Relaxed crystal structures

Ba3Sc2P4 (R-3m), relaxed in r2SCAN:
{"group": "R-3m", "cell": {"a": 4.512, "c": 51.535}, "sites": [["Ba", "3a", 0, 0, 0], ["Ba", "6c", 0, 0, 0.2622], ["Sc", "6c", 0, 0, 0.1451], ["P", "6c", 0, 0, 0.1956], ["P", "6c", 0, 0, 0.3737]]}

Ba3Sc2P4 (C2/c), relaxed in r2SCAN:
{"group": "C2/c", "cell": {"a": 13.934, "b": 11.031, "c": 7.268, "beta": 92.62}, "sites": [["Ba", "8f", 0.1209, 0.1323, 0.5567], ["Ba", "4e", 0, 0.3963, 0.25], ["Sc", "8f", 0.2958, 0.1227, 0.0809], ["P", "8f", 0.1173, 0.1779, 0.0257], ["P", "8f", 0.3362, 0.0749, 0.4175]]}

Ba3Sc2P4 (Pnnm), relaxed in r2SCAN:
{"group": "Pnnm", "cell": {"a": 7.571, "b": 17.087, "c": 4.417}, "sites": [["Ba", "4g", 0.7913, 0.2031, 0.5], ["Ba", "2c", 0.5, 0, 0.5], ["Sc", "4g", 0.1186, 0.0802, 0], ["P", "4g", 0.2166, 0.1552, 0.5], ["P", "4g", 0.7836, 0.0635, 0]]}

Ba3Sc2P4 (Pnma), relaxed in r2SCAN:
{"group": "Pnma", "cell": {"a": 7.497, "b": 12.47, "c": 11.874}, "sites": [["Ba", "8d", 0.5633, 0.084, 0.1436], ["Ba", "4c", 0.38, 0.75, 0.2137], ["Sc", "8d", 0.0571, 0.1241, 0.0285], ["P", "4c", 0.8951, 0.25, 0.1636], ["P", "4c", 0.3112, 0.25, 0.9648], ["P", "8d", 0.1614, 0.9504, 0.1212]]}

Ba3Sc2P4 (I41/acd), relaxed in r2SCAN:
{"group": "I4_1/acd", "origin": 2, "cell": {"a": 14.789, "c": 20.348}, "sites": [["Ba", "32g", 0.1609, 0.3809, 0.2363], ["Ba", "16f", 0.3855, 0.6355, 0.125], ["Sc", "32g", 0.0797, 0.1286, 0.3152], ["P", "16d", 0, 0.25, 0.2407], ["P", "32g", 0.2135, 0.2116, 0.3706], ["P", "16e", 0.1573, 0, 0.25]]}

Ba3Sc2P4 (Pnna), relaxed in r2SCAN:
{"group": "Pnna", "cell": {"a": 7.539, "b": 12.952, "c": 11.741}, "sites": [["Ba", "8e", 0.6059, 0.3493, 0.4128], ["Ba", "4c", 0.75, 0, 0.3983], ["Sc", "4c", 0.25, 0, 0.2705], ["Sc", "4d", 0.1612, 0.25, 0.25], ["P", "8e", 0.3756, 0.1496, 0.3829], ["P", "8e", -0.0046, 0.0916, 0.1678]]}

Sr3Sc2P4 (C2/c), relaxed in r2SCAN:
{"group": "C2/c", "cell": {"a": 13.439, "b": 10.639, "c": 6.985, "beta": 90.39}, "sites": [["Sr", "8f", 0.1174, 0.1309, 0.5416], ["Sr", "4e", 0, 0.3979, 0.25], ["Sc", "8f", 0.2981, 0.1231, 0.0898], ["P", "8f", 0.113, 0.1702, 0.0289], ["P", "8f", 0.3433, 0.0846, 0.4359]]}

Sr3Sc2P4 (Pnma), relaxed in r2SCAN:
{"group": "Pnma", "cell": {"a": 7.235, "b": 12.271, "c": 11.288}, "sites": [["Sr", "8d", 0.5544, 0.0893, 0.1432], ["Sr", "4c", 0.3823, 0.75, 0.2148], ["Sc", "8d", 0.0554, 0.1233, 0.0289], ["P", "4c", 0.8813, 0.25, 0.1677], ["P", "4c", 0.3165, 0.25, 0.9621], ["P", "8d", 0.1771, 0.9502, 0.1253]]}

Ba3Sc2P4 (Pnna), relaxed in r2SCAN:
{"group": "Pnna", "cell": {"a": 6.985, "b": 14.286, "c": 11.098}, "sites": [["Ba", "8e", 0.5137, 0.1163, 0.1362], ["Ba", "4c", 0.25, 0, 0.4026], ["Sc", "8e", 0.939, 0.205, 0.3806], ["P", "8e", 0.0126, 0.121, 0.1734], ["P", "8e", 0.5884, 0.1602, 0.4184]]}

Ba3Sc2P4 (C2/c), relaxed in r2SCAN:
{"group": "C2/c", "cell": {"a": 12.02, "b": 12.405, "c": 7.363, "beta": 106.77}, "sites": [["Ba", "4a", 0, 0, 0], ["Ba", "8f", 0.185, 0.3965, 0.0255], ["Sc", "8f", 0.1096, 0.284, 0.4943], ["P", "4e", 0, 0.4209, 0.25], ["P", "4e", 0, 0.7798, 0.25], ["P", "8f", 0.1929, 0.1305, 0.3375]]}
